Relaxed structures: amorphous SiO2/HfO2 with an oxide layer of 75% Ag and 25% Eu

Each slab has the added oxide between SiO2 below and HfO2 above. Learned potentials melted, quenched and relaxed it. DFT then relaxed only its middle, for up to 12 steps.

A slab (Ag6Eu2Hf24O102Si24), relaxed in r2SCAN:
158
Lattice="10.5 0 0 0 10.5 0 0 0 29" pbc="T T F"
O 8.751 1.072 5.357
O 0.899 1.515 5.473
O 9.747 3.645 5.564
O 7.981 8.925 5.634
O 6.188 0.344 5.834
O 9.071 6.394 5.84
O 3.649 1.097 5.888
Si 9.928 2.061 5.944
Si 7.746 10.481 6.074
O 7.373 4.471 6.213
Si 8.949 4.845 6.346
Si 2.13 1.106 6.472
Si 8.864 7.868 6.516
O 10.311 8.581 6.595
Si 5.07 1.144 6.687
O 5.533 2.681 6.853
O 1.906 10.106 7.048
Si 6.373 3.944 7.363
O 9.815 1.931 7.573
O 2.064 2.247 7.605
O 8.029 0.079 7.679
O 5.334 5.141 7.704
Si 0.784 9.171 7.732
O 9.45 4.824 7.903
O 8.181 7.773 8
O 4.922 0.519 8.187
O 1.421 7.861 8.417
Si 9.256 0.728 8.512
O 7.304 3.575 8.657
O 10.433 10.126 8.744
O 3.167 4.187 8.854
Si 4.35 5.271 8.973
Si 2.384 2.801 9.068
O 3.718 6.763 9.052
Si 8.457 4.585 9.168
Si 4.089 0.28 9.584
Si 8.026 7.526 9.578
Si 2.619 7.831 9.56
O 3.261 9.351 9.628
O 7.803 5.931 9.721
O 3.13 1.583 9.82
O 0.98 3.022 9.793
O 9.175 1.417 9.998
O 6.708 8.263 10.198
O 5.209 4.972 10.304
O 9.21 3.953 10.433
O 9.314 7.919 10.482
Si 10.152 2.631 10.578
O 5.046 0.379 10.861
O 2.069 7.29 10.999
Si 6.499 8.18 11.832
Si 5.299 5.363 11.867
O 10.471 2.393 12.116
Si 9.434 8.361 12.081
O 6.329 6.602 12.162
O 3.846 5.834 12.344
Si 2.304 6.351 12.348
O 10.269 9.709 12.283
Si 5.237 0.131 12.461
O 1.367 5.044 12.488
Ag 8.946 5.026 12.461
O 7.867 8.78 12.461
O 5.261 8.971 12.48
O 5.871 4.113 12.674
Ag 1.874 10.222 12.78
O 6.569 0.797 12.941
O 9.732 7.093 13.042
Eu 8.752 0.901 13.115
O 3.979 0.584 13.43
O 8.116 3.051 13.624
O 2.235 7.377 13.602
Hf 0.933 3.436 13.72
Si 6.745 3.791 14.041
O 2.724 3.087 14.412
O 0.206 1.643 14.533
O 7.212 5.233 14.702
Ag 5.434 6.525 14.936
O 8.715 10.243 14.937
O 5.691 2.943 14.97
O 10.427 4.494 14.984
Hf 4.013 1.798 15.067
Eu 9.23 6.329 15.094
Si 2.23 7.879 15.144
O 1.726 9.411 15.162
O 3.716 7.646 15.839
O 1.026 7.065 15.934
Hf 0.621 0.414 15.988
O 7.949 7.954 16.306
Si 8.361 9.55 16.319
Ag 9.51 3.035 16.424
O 2.457 1.133 16.455
O 4.867 1.228 16.881
O 9.866 9.512 16.979
Ag 6.82 2.298 17.108
O 7.328 10.388 17.251
O 6.136 6.042 17.437
O 2.849 5.899 17.628
O 9.454 5.981 17.605
O 10.477 1.25 17.727
Hf 4.506 7.125 17.766
Hf 0.885 6.559 17.858
Hf 3.512 1.051 18.248
Hf 7.656 7.128 18.237
O 8.242 3.324 18.365
O 3.417 8.859 18.427
O 0.887 4.493 18.642
O 5.975 8.29 18.628
O 0.619 8.391 18.729
O 3.478 2.93 18.763
Hf 9.986 10.229 18.961
Ag 6.057 4.097 19.101
O 8.401 8.77 19.134
Hf 9.467 4.473 19.192
Hf 6.734 10.085 19.181
Hf 2.883 4.717 19.258
O 4.452 6.017 19.643
O 1.464 0.154 19.691
O 4.939 0.562 19.653
O 8.342 0.72 19.776
O 8.252 5.939 19.793
O 1.624 6.508 19.846
Hf 2.222 8.671 19.857
O 3.045 4.668 21.377
O 6.547 4.67 21.375
O 10.053 4.676 21.38
O 3.047 9.92 21.373
O 6.551 9.919 21.373
O 10.046 9.925 21.375
O 3.048 1.946 21.57
O 6.55 1.946 21.569
O 10.049 1.953 21.566
O 3.048 7.195 21.572
O 6.55 7.196 21.57
O 10.05 7.201 21.569
Hf 1.296 0.835 21.855
Hf 4.798 0.833 21.857
Hf 8.3 0.833 21.859
Hf 1.298 6.083 21.864
Hf 4.798 6.082 21.86
Hf 8.301 6.084 21.859
Hf 3.048 3.417 22.961
Hf 6.549 3.417 22.959
Hf 10.05 3.419 22.961
Hf 3.05 8.669 22.957
Hf 6.551 8.668 22.958
Hf 10.05 8.671 22.959
O 1.299 4.712 23.34
O 4.797 4.71 23.333
O 8.296 4.711 23.331
O 1.297 9.963 23.328
O 4.798 9.961 23.33
O 8.297 9.962 23.334
O 1.297 2.269 23.384
O 4.799 2.269 23.383
O 8.301 2.27 23.387
O 1.299 7.523 23.387
O 4.799 7.52 23.384
O 8.3 7.52 23.386

A slab (Ag6Eu2Hf24O102Si24), relaxed in r2SCAN:
158
Lattice="10.5 0 0 0 10.5 0 0 0 30" pbc="T T F"
O 8.5 3.417 5.463
O 6.526 1.433 5.982
Si 7.221 2.867 6.383
O 3.839 0.305 6.551
O 5.876 3.805 6.596
Si 5.399 0.698 6.948
Si 9.366 3.855 6.853
O 9.153 5.465 7.005
O 0.466 3.497 7.073
O 6.089 9.77 7.216
O 1.533 9.385 7.402
Si 2.679 0.043 7.699
O 8.234 2.994 7.735
O 3.312 3.668 7.696
O 7.688 7.738 7.793
O 1.906 1.447 7.931
Si 4.943 3.433 7.906
Si 1.785 3.06 7.998
O 5.182 1.82 8.138
Si 8.811 6.591 8.126
O 10.291 7.312 8.318
Si 6.584 8.789 8.383
Si 1.046 8.331 8.581
O 2.461 7.602 9.025
O 5.242 8.067 9.006
O 3.459 9.999 9.045
O 5.672 4.279 9.086
O 8.081 5.749 9.323
O 7.314 9.8 9.432
O 1.367 3.552 9.494
Si 3.756 8.474 9.577
O 0.505 9.265 9.795
Si 6.788 5.026 10.03
O 7.6 1.474 10.592
O 9.881 2.689 10.868
Si 7.634 10.39 10.87
Si 0.961 3.077 10.987
O 2.082 1.919 11.106
O 7.439 3.981 11.114
O 6.114 6.131 11.082
O 3.948 7.935 11.094
Si 8.365 2.642 11.392
Si 0.107 9.401 11.361
O 9.067 9.896 11.433
O 3.687 5.21 11.455
Si 4.539 6.509 11.669
O 3.83 0.197 11.872
O 6.441 9.932 11.866
O 0.291 8.001 12.146
O 1.1 10.377 12.18
Si 2.388 0.856 12.277
Ag 4.386 3.382 12.273
O 1.07 3.876 12.393
Si 5.197 0.007 12.727
O 8.258 2.189 12.941
O 9.259 4.927 12.977
O 5.653 1.515 13.218
O 4.888 6.921 13.241
Eu 7.221 5.54 13.329
Si 0.251 4.769 13.495
O 1.177 6.086 13.619
Si 1.047 7.674 13.554
O 2.518 1.589 13.688
O 2.547 8.284 13.654
O 4.906 9.481 13.925
Si 7.012 2.092 14.008
Si 4.1 8.072 14.194
O 6.674 3.632 14.365
O 8.11 7.052 14.496
Ag 3.416 3.174 14.832
O 0.101 8.17 14.8
O 0.227 4.289 15.108
O 7.415 1.082 15.179
Ag 2.349 0.678 15.504
Si 9.192 7.623 15.51
O 4.111 7.76 15.728
O 4.356 4.532 15.998
Ag 9.147 2.696 16.252
O 8.539 8.846 16.331
Ag 6.619 4.15 16.507
Si 0.326 5.175 16.539
O 9.709 6.426 16.549
O 1.79 5.762 16.824
Hf 7.25 10.348 16.84
Ag 10.455 10.266 16.802
O 5.446 0.461 17.259
O 2.11 10.301 17.273
Eu 2.633 7.987 17.355
O 8.65 0.96 17.663
O 10.218 4.223 17.718
Hf 3.595 4.803 17.751
O 7.362 4.699 18.382
O 3.776 6.574 18.64
O 2.288 3.526 18.655
O 4.87 3.661 18.826
O 0.908 8.692 18.841
O 7.026 9.631 18.788
O 3.743 9.252 19.039
Hf 8.888 5.794 19.096
Hf 5.252 0.314 19.225
Hf 1.922 0.037 19.302
O 0.426 1.389 19.474
Hf 8.808 1.042 19.663
Hf 0.547 3.617 19.688
O 6.742 1.661 19.811
O 0.23 5.673 19.758
O 8.912 7.613 19.844
O 3.55 1.291 19.88
O 9.022 2.951 19.965
Hf 6.904 3.712 20.089
Hf 3.649 3.242 20.443
O 5.859 7.134 20.372
Hf 4.016 7.831 20.486
Hf 7.223 8.523 20.522
Hf 0.564 7.796 20.592
O 8.27 5.086 20.787
O 2.26 6.979 20.831
O 5.448 9.666 20.942
O 1.942 4.083 21.025
O 1.728 9.613 21.019
O 8.763 10.025 20.953
O 5.281 4.309 21.075
O 0.139 3.249 22.608
O 3.636 3.242 22.61
O 7.133 3.245 22.612
O 0.137 8.499 22.609
O 3.638 8.493 22.601
O 7.137 8.497 22.605
O 0.139 0.525 22.795
O 3.639 0.52 22.803
O 7.139 0.525 22.798
O 0.136 5.776 22.806
O 3.637 5.768 22.797
O 7.139 5.772 22.8
Hf 1.884 4.657 23.092
Hf 5.387 4.653 23.091
Hf 8.888 4.659 23.093
Hf 1.888 9.907 23.087
Hf 5.389 9.907 23.087
Hf 8.889 9.908 23.088
Hf 0.139 1.992 24.19
Hf 3.638 1.991 24.194
Hf 7.139 1.99 24.193
Hf 0.138 7.246 24.194
Hf 3.639 7.241 24.184
Hf 7.138 7.244 24.188
O 1.886 0.842 24.616
O 5.391 0.844 24.615
O 8.889 0.842 24.616
O 1.884 3.284 24.566
O 5.383 3.286 24.57
O 8.89 3.284 24.563
O 1.89 6.095 24.617
O 5.388 6.094 24.611
O 8.886 6.096 24.622
O 1.89 8.536 24.56
O 5.387 8.536 24.559
O 8.887 8.538 24.561

A slab (Ag6Eu2Hf24O102Si24), relaxed in r2SCAN:
158
Lattice="10.5 0 0 0 10.5 0 0 0 29" pbc="T T F"
O 8.848 3.365 5.435
O 1.021 2.878 5.455
O 9.662 0.844 5.585
O 3.728 3.622 5.62
O 1.872 5.429 5.642
O 8.934 8.699 5.582
O 8.555 5.945 5.664
O 5.6 1.878 5.923
O 6.349 4.383 5.917
Si 10.038 2.383 5.975
Si 2.183 3.877 6.05
Si 7.954 4.515 6.181
O 3.03 7.819 6.269
Si 8.817 10.15 6.317
Si 5.149 3.364 6.368
Si 9.135 7.288 6.384
O 4.617 9.996 6.437
O 7.244 10.468 6.434
Si 1.817 6.752 6.597
O 0.26 7.228 6.561
Si 5.798 0.552 6.813
Si 4.233 8.568 7.104
O 5.679 7.827 7.299
O 10.024 2.492 7.603
O 2.139 3.711 7.671
O 8.223 7.359 7.742
O 8.171 4.303 7.796
O 9.385 9.998 7.818
O 4.959 3.397 7.996
O 2.187 6.271 8.108
O 5.723 0.973 8.396
Si 9.48 3.697 8.544
Si 6.803 7.678 8.468
O 0.044 4.913 8.647
O 3.749 8.803 8.618
O 1.15 9.013 8.616
Si 1.66 4.864 8.703
Si 10.202 9.527 9.099
Si 5.306 2.355 9.179
O 6.403 6.374 9.355
O 6.971 8.891 9.536
Si 2.503 9.183 9.549
O 2.531 0.246 9.824
O 9.161 3.085 9.963
O 9.464 8.329 9.973
O 4.027 2.241 10.132
O 6.463 2.974 10.131
O 10.258 0.186 10.262
O 2.092 4.674 10.257
Si 8.056 8.617 10.728
Si 2.932 1.341 10.91
Si 6.106 6.532 10.928
O 2.54 8.433 10.998
O 1.605 2.281 11.114
O 4.935 7.574 11.196
Si 9.225 3.272 11.549
Si 1.544 3.826 11.539
O 7.503 7.273 11.542
Si 6.36 3.626 11.628
O 5.745 5.141 11.598
O 8.216 9.879 11.711
Si 9.609 0.274 11.754
O 0.001 4.202 11.907
O 7.9 3.986 12.109
Si 3.576 7.738 12.062
O 9.286 1.794 12.165
O 3.404 0.797 12.324
O 2.938 6.31 12.453
O 5.559 2.713 12.607
O 2.348 3.947 12.96
O 10.452 10.21 13.005
Ag 8.381 6.452 13.425
O 4.025 8.384 13.479
Si 2.783 5.353 13.752
Eu 4.077 2.084 13.971
Ag 2.685 9.825 14.308
O 4.116 4.855 14.506
O 1.645 1.244 14.825
O 1.703 6.008 14.753
O 5.184 0.233 14.945
Hf 10.409 0.234 14.894
O 8.676 1.243 15.065
O 5.957 2.784 15.309
O 9.235 6.287 15.339
Eu 5.463 8.38 15.318
O 0.479 8.937 15.455
O 6.501 6.281 15.637
Hf 6.756 0.997 15.843
Hf 5.473 4.529 16.015
Hf 0.483 7.039 15.953
Ag 9.306 2.946 16.174
O 7.244 9.464 16.191
Ag 1.698 1.852 16.773
Hf 8.091 5.998 17.025
O 3.976 4.123 17.213
O 4.562 8.153 17.286
Ag 2.685 9.328 17.324
O 9.666 4.611 17.394
O 9.418 0.23 17.545
O 6.9 4.453 17.455
O 9.445 7.676 17.54
O 6.221 1.198 17.733
O 1.411 7.077 17.681
Hf 8.117 9.205 18.002
O 7.049 7.257 18.264
O 1.19 2.235 18.705
O 1.234 9.529 18.981
Hf 0.05 0.628 19.148
Hf 10.487 4.057 19.149
Hf 3.572 4.222 19.078
O 1.774 4.816 19.096
Hf 5.312 7.774 19.103
Hf 0.253 7.699 19.161
Hf 5.235 0.555 19.303
O 6.579 9.524 19.262
Ag 6.929 3.649 19.469
O 4.367 5.979 19.642
O 4.212 2.338 19.697
O 9.351 2.396 19.733
O 9.668 5.911 19.713
O 9.344 9.273 19.72
O 4.121 9.442 19.692
O 0.205 0.639 21.328
O 5.458 0.642 21.347
O 0.205 4.134 21.332
O 5.456 4.141 21.347
O 0.206 7.64 21.33
O 5.458 7.636 21.346
O 2.93 0.638 21.535
O 8.176 0.635 21.531
O 2.931 4.135 21.537
O 8.176 4.137 21.525
O 2.932 7.64 21.536
O 8.177 7.635 21.522
Hf 4.048 2.386 21.833
Hf 9.294 2.387 21.81
Hf 4.048 5.888 21.83
Hf 9.296 5.886 21.809
Hf 4.046 9.389 21.829
Hf 9.294 9.386 21.809
Hf 1.453 0.636 22.918
Hf 6.712 0.634 22.929
Hf 1.457 4.133 22.92
Hf 6.713 4.136 22.926
Hf 1.457 7.637 22.917
Hf 6.714 7.633 22.924
O 0.163 2.386 23.285
O 5.418 2.39 23.306
O 7.861 2.387 23.343
O 0.164 5.887 23.284
O 2.603 5.886 23.346
O 5.417 5.888 23.306
O 7.862 5.886 23.34
O 0.161 9.392 23.283
O 5.417 9.389 23.301
O 7.861 9.38 23.343
O 2.605 2.384 23.354
O 2.602 9.387 23.35

A slab (Ag6Eu2Hf24O102Si24), relaxed in r2SCAN:
158
Lattice="10.5 0 0 0 10.5 0 0 0 29" pbc="T T F"
O 0.058 4.29 5.269
O 0.013 8.662 5.261
O 8.322 10.027 5.34
O 9.067 2.102 5.378
O 1.52 6.485 5.512
O 8.272 7.332 5.535
O 2.605 4.09 5.634
O 2.578 8.879 5.601
O 6.614 1.457 5.659
O 8.034 4.657 5.731
Si 9.26 3.594 5.938
Si 9.034 8.709 5.911
Si 8.101 0.973 6.014
Si 1.323 4.971 6.009
Si 1.286 8.006 5.989
O 4.821 10.1 6.024
O 4.25 2.17 6.118
O 4.728 7.453 6.155
Si 5.319 1.043 6.514
Si 3.852 3.66 6.547
O 4.949 4.838 6.457
Si 8.076 6.075 6.538
Si 3.943 8.838 6.451
Si 5.199 6.271 7.161
O 6.773 6.34 7.422
O 9.126 8.83 7.535
O 8.233 0.871 7.637
O 9.481 3.463 7.555
O 1.112 4.947 7.637
O 9.29 6.03 7.62
O 1.049 8.034 7.602
O 3.565 8.89 8.03
O 5.707 0.946 8.105
O 3.523 3.583 8.107
Si 10.117 4.784 8.259
Si 10.39 8.672 8.538
O 4.507 6.543 8.609
Si 7.152 0.854 8.856
O 1.491 1.993 8.884
O 0.3 10.17 8.93
Si 3.85 7.88 9.309
Si 2.785 2.921 9.354
O 7.204 9.927 9.591
O 7.497 7.186 9.732
Si 0.789 0.872 9.827
O 10.108 4.744 9.841
O 7.468 2.014 9.911
O 9.966 7.964 9.967
O 3.799 1.959 10.223
O 2.585 7.665 10.201
Si 6.713 8.537 10.226
O 5.125 8.479 10.251
O 2.345 4.026 10.486
O 10.033 1.566 10.613
Si 8.701 7.424 10.83
O 1.899 0.35 10.897
Si 8.542 2.017 11.133
Si 9.717 4.703 11.398
Si 3.164 1.179 11.505
O 8.615 3.561 11.636
O 7.67 8.516 11.656
O 9.152 6.188 11.772
Si 2.106 3.904 12.094
Ag 2.535 7.021 12.182
O 8.072 1.028 12.294
O 0.511 4.325 12.311
O 4.252 0.502 12.468
O 2.394 2.308 12.497
Ag 10.156 0.261 12.966
O 2.942 4.793 13.125
Eu 6.385 10.397 13.304
O 1.702 9.829 13.409
O 1.881 7.227 14.321
O 10.13 8.619 14.525
Si 1.25 8.718 14.494
Eu 3.096 0.591 14.61
O 6.333 1.617 14.679
Ag 0.432 5.401 14.653
O 8.708 4.055 14.878
Ag 2.79 3.778 15.006
O 4.779 9.767 14.99
O 9.088 0.961 15.107
O 7.332 9.429 15.16
Hf 7.824 2.317 15.616
O 7.331 6.351 15.741
Ag 3.115 6.385 15.835
O 1.816 9.469 15.873
Hf 9.152 9.601 15.957
Si 8.28 5.082 16.055
O 2.448 2.1 16.262
Hf 5.955 9.79 16.532
O 7.215 4.168 16.993
O 4.185 4.986 17.123
O 9.529 5.241 17.093
O 10.358 0.285 17.224
O 5.38 8.028 17.239
O 10.167 8.086 17.228
O 4.692 0.82 17.335
Hf 6.001 6.06 17.284
O 7.415 1.257 17.409
Ag 1.089 5.981 17.654
Hf 1.197 9.264 17.82
O 8.035 9.403 17.788
O 2.7 7.981 18.02
Hf 2.907 1.757 18.111
O 7.558 6.429 18.487
O 9.403 2.762 18.552
Hf 9.212 0.831 18.726
Hf 6.009 1.396 18.798
Hf 8.939 7.894 18.924
O 2.133 0.196 18.996
Hf 8.757 4.646 19.01
O 4.475 2.714 19.1
Hf 3.538 4.731 19.089
O 4.912 6.308 19.099
Hf 4.303 8.198 19.118
O 1.995 3.159 19.318
O 5.549 9.923 19.312
O 10.025 6.334 19.538
O 10.348 9.427 19.49
O 6.937 3.186 19.556
O 2.15 5.851 19.82
O 7.721 0.634 20.274
O 10.335 1.143 20.597
O 2.94 8.754 20.635
O 10.037 4.217 20.742
O 7.868 5.42 20.808
O 4.451 4.634 20.924
O 8.04 8.251 20.863
O 5.356 8.009 21.005
Hf 0.959 2.803 21.169
Hf 5.943 3.116 21.19
Hf 1.244 9.958 21.205
O 5.248 1.194 21.345
Hf 6.385 9.854 21.272
Hf 0.851 6.065 21.427
O 0.393 8.034 21.541
O 2.272 1.354 21.696
Hf 6.522 6.538 21.952
Hf 8.942 1.039 22.115
O 7.576 2.534 22.237
O 1.887 4.26 22.175
Hf 8.731 4.347 22.332
Hf 3.73 8.174 22.408
O 6.453 4.61 22.639
O 2.434 6.588 22.634
Hf 9.115 8.318 22.574
Hf 3.741 4.847 22.739
O 10.263 10.09 22.726
Hf 3.857 0.945 22.778
O 10.039 2.728 22.758
O 9.814 6.007 22.818
O 7.765 9.996 22.781
O 2.536 9.736 22.938
O 5.049 9.755 22.898
O 4.819 6.56 23.172
O 4.188 2.895 23.253
O 7.581 7.296 23.345

A slab (Ag6Eu2Hf24O102Si24), relaxed in r2SCAN:
158
Lattice="10.5 0 0 0 10.5 0 0 0 29" pbc="T T F"
O 4.976 3.59 5.447
O 7.311 4.863 5.499
O 5.118 6.359 5.507
O 5.819 0.955 5.648
O 6.064 8.851 5.559
O 8.28 0.032 5.78
O 0.345 1.408 5.826
O 8.697 2.614 5.753
O 3.318 1.573 5.925
Si 5.746 4.946 5.963
Si 4.845 2.131 6.199
Si 5.002 7.804 6.237
O 3.46 8.271 6.162
Si 6.719 10.214 6.184
Si 9.296 1.217 6.329
Si 8.514 4.124 6.311
O 9.864 5.05 6.256
Si 1.825 1.175 6.503
O 1.703 10.051 6.509
O 1.164 7.209 6.714
Si 2.095 8.552 6.989
Si 0.31 5.913 7.288
O 5.679 4.941 7.596
O 5.481 2.404 7.709
O 1.847 2.175 7.791
O 7.958 3.794 7.807
O 5.318 7.782 7.837
O 6.62 9.999 7.821
O 9.252 0.925 7.959
O 1.253 4.799 8.021
Si 6.4 3.652 8.28
O 9.771 6.56 8.314
O 2.117 8.838 8.587
Si 1.799 3.466 8.77
Si 5.643 9.071 8.77
O 8.858 8.914 8.988
O 4.357 10.012 9.088
Si 8.971 0.002 9.291
O 3.293 3.983 9.389
Si 9.108 7.396 9.502
O 6.021 3.702 9.846
Si 2.931 9.629 9.755
O 7.75 6.561 9.916
O 0.897 2.847 9.97
O 10.361 0.302 10.066
O 2.393 0.618 10.231
O 6.099 8.481 10.193
O 7.762 0.365 10.322
Si 4.598 4.41 10.404
O 5.148 5.986 10.514
Si 0.964 1.338 10.571
O 10.123 7.46 10.726
Ag 8.624 4.096 10.818
Si 6.409 6.995 10.792
O 2.993 8.694 11.052
O 0.019 4.941 11.631
Si 7.679 0.749 11.937
O 4.235 3.898 11.877
O 7.634 2.352 11.963
Si 10.486 6.493 11.996
Ag 3.756 1.636 12.129
O 0.78 1.517 12.172
Ag 2.061 4.262 12.191
O 6.867 7.149 12.334
O 1.512 6.918 12.402
Si 2.169 8.402 12.441
O 0.928 9.449 12.462
O 9.033 0.112 12.634
O 6.437 0.135 12.822
Si 0.124 0.238 12.992
O 9.423 6.899 13.131
Ag 8.886 3.098 13.428
Si 7.898 7.206 13.637
O 3.129 8.55 13.682
Ag 6.067 3.819 13.779
O 4.838 1.782 14.104
Si 5.822 0.499 14.341
O 7.973 8.541 14.511
O 0.227 0.448 14.559
O 7.509 5.934 14.568
Ag 2.746 1.145 14.825
O 9.905 3.931 14.931
O 4.975 9.905 15.206
O 7.054 0.751 15.417
Hf 3.469 8.426 15.625
Eu 8.95 10.156 15.574
Hf 8.526 4.811 15.815
O 4.95 7.108 15.913
O 6.962 3.655 16.138
O 1.863 7.285 16.155
O 2.242 10.05 16.347
O 10.152 1.313 17.441
O 9.655 5.573 17.364
O 9.87 8.911 17.413
Eu 5.937 10.417 17.407
Hf 0.666 7.043 17.636
O 4.351 8.78 17.63
O 4.987 1.945 17.681
O 4.563 5.106 17.706
Hf 5.566 6.972 17.745
Hf 0.984 10.345 17.802
Hf 6.047 3.7 17.863
O 7.052 8.355 18.156
O 7.062 5.588 18.277
O 7.832 0.29 18.601
O 1.576 8.544 18.699
O 7.774 3.23 18.822
O 1.717 5.944 18.797
O 2.472 3.268 18.958
O 2.416 0.353 19.088
Hf 9.164 1.769 19.106
Hf 8.697 8.948 19.127
Hf 8.842 5.115 19.194
Hf 3.74 1.848 19.269
Hf 3.309 5.004 19.261
Hf 3.403 8.969 19.34
O 4.503 7.074 19.609
O 9.62 7.06 19.566
O 10.061 3.568 19.739
O 4.842 10.477 19.709
O 10.12 10.461 19.726
O 4.951 3.534 19.784
O 3.603 5.272 21.347
O 8.851 5.277 21.347
O 3.601 8.788 21.344
O 8.849 8.787 21.343
O 3.601 1.779 21.352
O 8.852 1.775 21.352
O 6.127 1.774 21.541
O 0.873 5.274 21.544
O 6.125 5.27 21.548
O 0.874 8.778 21.541
O 6.123 8.773 21.544
O 0.876 1.777 21.551
Hf 5.008 0.024 21.833
Hf 10.258 0.027 21.836
Hf 5.008 3.521 21.838
Hf 10.26 3.524 21.839
Hf 5.014 7.022 21.834
Hf 10.261 7.027 21.831
Hf 2.345 1.775 22.938
Hf 7.591 1.771 22.934
Hf 2.346 5.274 22.93
Hf 7.596 5.271 22.933
Hf 2.345 8.779 22.928
Hf 7.596 8.776 22.93
O 3.634 0.027 23.306
O 8.883 0.023 23.308
O 3.636 3.526 23.311
O 8.884 3.526 23.307
O 3.638 7.028 23.3
O 8.888 7.028 23.3
O 1.192 0.024 23.362
O 6.441 0.024 23.359
O 1.195 3.528 23.365
O 6.444 3.519 23.363
O 1.199 7.027 23.353
O 6.449 7.022 23.359

A slab (Ag6Eu2Hf24O102Si24), relaxed in r2SCAN:
158
Lattice="10.5 0 0 0 10.5 0 0 0 30" pbc="T T F"
O 4.485 0.013 5.425
O 4.401 7.62 5.488
O 4.502 2.638 5.971
Si 3.951 9.093 6.024
O 2.312 8.982 6.065
O 3.802 5.15 6.167
Si 5.057 1.201 6.422
O 6.688 1.162 6.587
O 2.048 3.235 6.799
Si 3.596 3.694 6.816
Si 4.222 6.594 6.768
O 0.42 6.954 7.202
Si 1.615 8.083 7.274
O 10.227 4.294 7.425
O 8.996 0.065 7.474
O 5.656 6.439 7.511
O 4.698 9.013 7.488
O 8.428 6.353 7.7
O 2.917 7.122 7.683
Si 7.608 0.792 7.903
O 4.47 0.941 7.939
Si 0.862 3.185 7.9
Si 9.959 5.845 7.941
O 0.477 1.61 8.082
O 0.916 9.347 8.075
Si 10.395 0.1 8.336
O 4.059 3.789 8.363
Si 6.963 6.134 8.403
Si 5.059 10.08 8.635
O 6.933 4.547 8.693
O 8.03 2.126 8.774
O 6.671 10.283 8.802
O 1.39 3.783 9.326
Si 7.116 3.204 9.53
O 10.378 5.888 9.506
Si 4.126 2.799 9.69
O 7.077 7.06 9.734
O 2.965 1.617 9.806
O 5.714 2.45 9.795
O 9.996 0.075 9.896
O 4.231 9.59 9.93
Si 0.821 4.899 10.386
O 9.408 8.221 10.781
O 1.514 9.253 10.785
O 7.793 3.567 10.939
O 2.068 5.689 11.075
Si 7.964 7.496 11.064
Si 3.096 9.393 11.098
Si 10.379 9.518 11.081
O 3.873 3.102 11.342
Si 2.827 1.782 11.468
O 10.298 4.308 11.508
O 8.303 6.069 11.809
O 3.462 7.945 11.784
Si 8.725 4.528 11.885
O 3.374 0.264 12.011
O 7.045 8.377 12.024
O 1.52 2.117 12.258
Si 2.563 6.667 12.274
O 10.155 10.154 12.516
Ag 5.931 10.131 12.624
Ag 6.588 2.398 12.953
O 1.214 7.276 12.974
O 8.407 3.881 13.322
O 3.415 5.866 13.42
Eu 10.443 1.5 13.669
Ag 6.049 7.545 13.757
Si 0.708 7.235 14.501
O 5.669 0.891 14.575
O 8.319 1.375 14.628
O 9.805 6.46 14.718
Si 3.445 6.22 15.039
Ag 3.484 0.92 15.134
O 0.077 3.34 15.141
O 0.225 8.677 15.106
O 7.385 9.415 15.23
Si 7.125 0.527 15.277
O 4.45 7.445 15.285
Eu 8.699 4.574 15.363
O 1.888 6.574 15.386
O 1.247 0.894 15.521
O 7.422 6.493 15.683
Hf 8.7 7.979 15.785
O 3.884 4.978 16.025
Ag 4.579 9.172 16.548
Hf 0.773 9.831 16.783
O 7.038 1.053 16.904
Hf 0.551 2.701 16.882
Ag 5.833 5.719 16.994
O 9.289 9.516 17.077
O 8.993 3.467 17.398
O 2.571 2.378 17.469
O 1.247 4.517 17.48
O 9.315 6.897 17.598
O 1.213 7.997 17.596
O 5.248 3.021 17.687
Hf 3.33 4.265 17.844
O 0.028 0.971 17.862
Si 5.831 1.558 17.956
O 2.399 9.96 18.028
O 4.69 0.394 18.095
Hf 0.677 6.248 18.364
O 2.781 6.236 18.433
O 7.139 9.22 18.385
Hf 8.655 0.347 18.55
O 4.779 7.967 18.834
O 7.064 5.891 18.942
Hf 2.741 1.123 19.098
Hf 8.166 7.667 19.089
Hf 2.738 8.196 19.16
Hf 8.331 3.888 19.256
O 6.656 1.081 19.366
O 9.956 5.026 19.7
O 9.191 2.065 19.789
O 4.078 4.549 19.761
O 9.262 9.489 19.837
Hf 5.71 9.65 19.807
O 1.661 2.899 19.891
Hf 5.202 6.235 20.018
O 1.059 7.445 20.111
O 6.761 3.46 20.311
O 1.397 0.353 20.44
O 4.061 1.879 20.421
O 3.714 9.795 20.401
O 6.635 7.972 20.593
O 9.133 7.135 20.813
O 3.689 7.155 21.051
Hf 0.235 1.922 21.165
Hf 2.966 3.614 21.342
Hf 5.765 2.114 21.517
Hf 10.291 8.885 21.593
Hf 10.422 5.521 21.664
O 6.198 5.75 21.675
O 6.467 10.357 21.769
O 1.923 5.228 21.913
Hf 2.826 0.136 22.148
O 10.016 3.561 22.195
Hf 7.688 7.18 22.23
O 9.975 0.393 22.291
O 2.074 2.065 22.321
O 4.708 3.688 22.423
O 7.496 2.268 22.486
O 1.541 9.192 22.452
O 0.454 7.102 22.7
Hf 2.545 7.26 22.704
O 8.63 8.859 22.847
O 8.752 5.602 22.936
O 4.542 0.879 22.972
Hf 8.264 0.517 23.407
Hf 5.349 5.402 23.446
O 3.662 8.993 23.404
Hf 5.582 9.444 23.386
Hf 8.388 3.644 23.621
O 6.147 7.472 23.556
O 3.595 6.133 23.948
O 6.734 4.403 24.42
O 8.987 1.989 24.525
O 6.822 10.325 24.576
